Relaxed structures: R-3m RbDyS2(10-14) on P-3m1 BaMg2As2(0001)

2 cells of RbDyS2(10-14) on 4 of BaMg2As2(0001), with [1-210] along [1-100]; the film is strained by +0.1% and −4.2% in the plane and +0.8% along its normal. The learned potential PET-MAD placed the film on the substrate, for up to three pairs of terminations. DFT then relaxed up to 6 Å on each side of the interface, with the rest of the substrate held and the rest of the film rigid, and the same atoms of each slab alone.

The interface (24 As, 12 Ba, 14 Dy, 24 Mg, 14 Rb and 28 S atoms), relaxed in r2SCAN+rVV10:
116
Lattice="0 7.7389 0 -8.9361 0 0 0 0 56" pbc="T T F"
Mg -6.707 1.292 7.043
Mg -2.239 1.292 7.043
Mg -4.473 5.161 7.043
Mg -0.004 5.161 7.043
As -4.471 2.58 7.62
As -0.003 2.58 7.62
As -6.705 6.449 7.62
As -2.237 6.449 7.62
Ba -8.934 0.005 9.817
Ba -4.466 0.005 9.817
Ba -6.7 3.874 9.817
Ba -2.232 3.874 9.817
As -6.702 1.29 11.923
As -2.234 1.29 11.923
As -4.468 5.159 11.923
As 0 5.159 11.923
Mg -4.468 2.58 12.721
Mg 0 2.58 12.721
Mg -6.702 6.449 12.721
Mg -2.234 6.449 12.721
Mg -6.702 1.29 14.619
Mg -2.234 1.29 14.619
Mg -4.468 5.159 14.619
Mg 0 5.159 14.619
As -4.468 2.58 15.417
As 0 2.58 15.417
As -6.702 6.449 15.417
As -2.234 6.449 15.417
Ba -4.468 0 17.534
Ba 0 0 17.534
Ba -6.702 3.869 17.534
Ba -2.234 3.869 17.534
As -6.702 1.29 19.652
As -2.234 1.29 19.652
As -4.468 5.159 19.652
As 0 5.159 19.652
Mg -4.468 2.58 20.45
Mg 0 2.58 20.45
Mg -6.702 6.449 20.45
Mg -2.234 6.449 20.45
Mg -6.702 1.29 22.348
Mg -2.234 1.29 22.348
Mg -4.468 5.159 22.348
Mg 0 5.159 22.348
As -4.468 2.58 23.146
As 0 2.58 23.146
As -6.702 6.449 23.146
As -2.234 6.449 23.146
Ba -0.022 0.018 25.25
Ba -4.498 7.733 25.249
Ba -6.675 3.855 25.255
Ba -2.216 3.873 25.264
As -8.727 5.19 27.314
As -6.921 1.333 27.419
As -2.515 1.274 27.501
As -4.227 5.139 27.606
Mg -1.894 6.511 28.103
Mg -6.399 6.558 28.101
Mg -4.792 2.613 28.181
Mg -0.383 2.699 28.178
Dy -3.129 0.91 30.625
S -1.327 2.906 30.567
Dy -3.357 4.787 30.612
S -1.435 6.632 30.557
Rb -7.76 0.869 30.748
Rb -7.711 4.713 30.678
S -5.117 2.759 30.796
S -5.214 6.769 30.839
S -3.237 0.901 33.406
S -3.287 4.774 33.388
Dy -5.125 2.826 33.635
Dy -5.145 6.713 33.615
Rb -0.688 2.854 33.706
Rb -0.68 6.688 33.674
S -7.035 0.912 33.895
S -7.023 4.762 33.875
S -5.072 2.834 36.405
S -5.072 6.703 36.405
Dy -6.967 0.904 36.639
Rb -2.501 0.908 36.641
Dy -6.967 4.774 36.639
Rb -2.501 4.777 36.641
S -8.864 2.85 36.876
S -8.864 6.72 36.876
S -6.904 0.899 39.411
S -6.904 4.769 39.411
Dy -8.799 2.839 39.645
Rb -4.332 2.843 39.647
Dy -8.799 6.709 39.645
Rb -4.332 6.712 39.647
S -1.76 0.916 39.881
S -1.76 4.785 39.881
S -8.735 2.834 42.416
S -8.735 6.703 42.416
Rb -6.164 0.908 42.653
Dy -1.694 0.904 42.65
Rb -6.164 4.777 42.653
Dy -1.694 4.774 42.65
S -3.592 2.85 42.887
S -3.592 6.72 42.887
S -1.656 0.91 45.457
S -1.656 4.779 45.457
Rb -8.062 2.845 45.69
Dy -3.522 2.843 45.676
Rb -8.062 6.714 45.69
Dy -3.522 6.712 45.676
S -5.458 0.91 45.785
S -5.458 4.78 45.785
Dy -5.543 0.91 48.438
Dy -5.543 4.78 48.438
S -3.609 2.845 48.451
S -3.609 6.715 48.451
S -7.306 2.845 48.889
S -7.306 6.715 48.889
Rb -1.012 0.91 48.951
Rb -1.012 4.779 48.951

The strained slab of R-3m RbDyS2(10-14) alone (14 Dy, 14 Rb and 28 S atoms), relaxed in r2SCAN+rVV10:
56
Lattice="0 7.7389 0 -8.9361 0 0 0 0 32" pbc="T T F"
Rb -7.67 0.901 6.725
Rb -7.669 4.773 6.693
S -1.385 2.836 6.781
S -1.386 6.705 6.78
Dy -3.148 0.901 7.245
S -5.074 2.836 7.224
Dy -3.148 4.771 7.245
S -5.074 6.705 7.224
S -3.224 0.9 9.876
S -3.225 4.77 9.877
Dy -5.16 2.834 9.994
Rb -0.615 2.836 9.985
Dy -5.16 6.704 9.995
Rb -0.617 6.704 9.986
S -7.021 0.9 10.208
S -7.021 4.77 10.208
S -5.08 2.83 12.772
S -5.08 6.7 12.772
Dy -6.975 0.901 13.006
Rb -2.509 0.904 13.008
Dy -6.975 4.77 13.006
Rb -2.509 4.774 13.008
S -8.873 2.847 13.242
S -8.873 6.716 13.242
S -6.912 0.895 15.778
S -6.912 4.765 15.778
Dy -8.807 2.836 16.012
Rb -4.341 2.839 16.014
Dy -8.807 6.705 16.012
Rb -4.341 6.709 16.014
S -1.768 0.912 16.248
S -1.768 4.782 16.248
S -8.744 2.83 18.783
S -8.744 6.7 18.783
Rb -6.173 0.904 19.019
Dy -1.703 0.901 19.017
Rb -6.173 4.774 19.019
Dy -1.703 4.77 19.017
S -3.6 2.847 19.254
S -3.6 6.716 19.254
S -1.664 0.906 21.824
S -1.664 4.776 21.824
Dy -3.53 2.839 22.043
Dy -3.53 6.709 22.043
Rb -8.07 2.841 22.057
Rb -8.07 6.71 22.057
S -5.467 0.907 22.152
S -5.467 4.776 22.152
Dy -5.551 0.907 24.805
S -3.618 2.842 24.818
Dy -5.551 4.776 24.805
S -3.618 6.711 24.818
Rb -1.021 0.906 25.318
S -7.314 2.842 25.256
Rb -1.021 4.776 25.318
S -7.314 6.711 25.256
